Relaxed structures: I4/mmm Sr3Ti2O7(001) on Fd-3m Si(100)

1 cell of Sr3Ti2O7(001) on 1 of Si(100), with [100] along [011]; the film is strained by −1.4% and −1.4% in the plane and +1.2% along its normal. The learned potential PET-MAD placed the film on the substrate, for up to three pairs of terminations. DFT then relaxed up to 6 Å on each side of the interface, with the rest of the substrate held and the rest of the film rigid, and the same atoms of each slab alone.

The interface (2 H, 14 O, 17 Si, 6 Sr and 4 Ti atoms), relaxed in r2SCAN+rVV10:
43
Lattice="3.8403 0 0 0 3.8403 0 0 0 56" pbc="T T F"
H 1.923 1.659 6.581
H 1.915 3.691 7.731
Si 1.92 2.223 7.955
Si 3.839 1.895 9.246
Si 0 3.818 10.603
Si 1.92 0.002 11.959
Si 1.92 1.92 13.313
Si 0 1.92 14.671
Si 0 0 16.029
Si 1.92 0 17.386
Si 1.92 1.92 18.744
Si 0 1.92 20.102
Si 0 0 21.46
Si 1.92 0 22.817
Si 1.92 1.92 24.175
Si 0.003 1.919 25.541
Si 3.829 3.839 26.906
Si 1.908 3.837 28.288
Si 2.547 1.917 29.519
O 2.1 1.916 31.191
Sr 0.331 3.836 31.388
O 0.254 1.916 33.228
O 2.19 3.836 33.184
Ti 2.192 1.916 33.276
O 2.168 1.916 35.199
Sr 0.257 3.835 35.228
O 0.252 1.915 37.186
Ti 2.172 1.915 37.213
O 2.172 3.836 37.187
Sr 0.252 3.835 39.019
O 2.173 1.915 39.193
O 0.253 3.835 41.513
Sr 2.172 1.915 41.685
O 0.251 1.915 43.517
Ti 0.252 3.835 43.492
O 2.173 3.835 43.519
Sr 2.176 1.916 45.463
O 0.252 3.835 45.476
O 0.252 1.914 47.46
Ti 0.256 3.837 47.496
O 2.173 3.834 47.458
Sr 2.178 1.917 49.244
O 0.252 3.834 49.426

The strained slab of I4/mmm Sr3Ti2O7(001) alone (14 O, 6 Sr and 4 Ti atoms), relaxed in r2SCAN+rVV10:
24
Lattice="3.8403 0 0 0 3.8403 0 0 0 32" pbc="T T F"
O 2.192 1.912 6.927
Sr 0.269 3.834 7.107
O 0.272 1.913 8.895
Ti 2.186 1.912 8.858
O 2.193 3.832 8.892
O 2.192 1.912 10.874
Sr 0.272 3.834 10.886
O 0.271 1.913 12.833
O 2.191 3.834 12.834
Ti 2.191 1.913 12.859
Sr 0.271 3.834 14.666
O 2.192 1.914 14.839
O 0.271 3.834 17.159
Sr 2.191 1.914 17.332
Ti 0.271 3.834 19.139
O 0.27 1.914 19.164
O 2.192 3.833 19.166
Sr 2.195 1.914 21.11
O 0.271 3.833 21.123
O 0.271 1.912 23.107
Ti 0.275 3.835 23.143
O 2.192 3.832 23.105
Sr 2.197 1.916 24.891
O 0.271 3.832 25.073
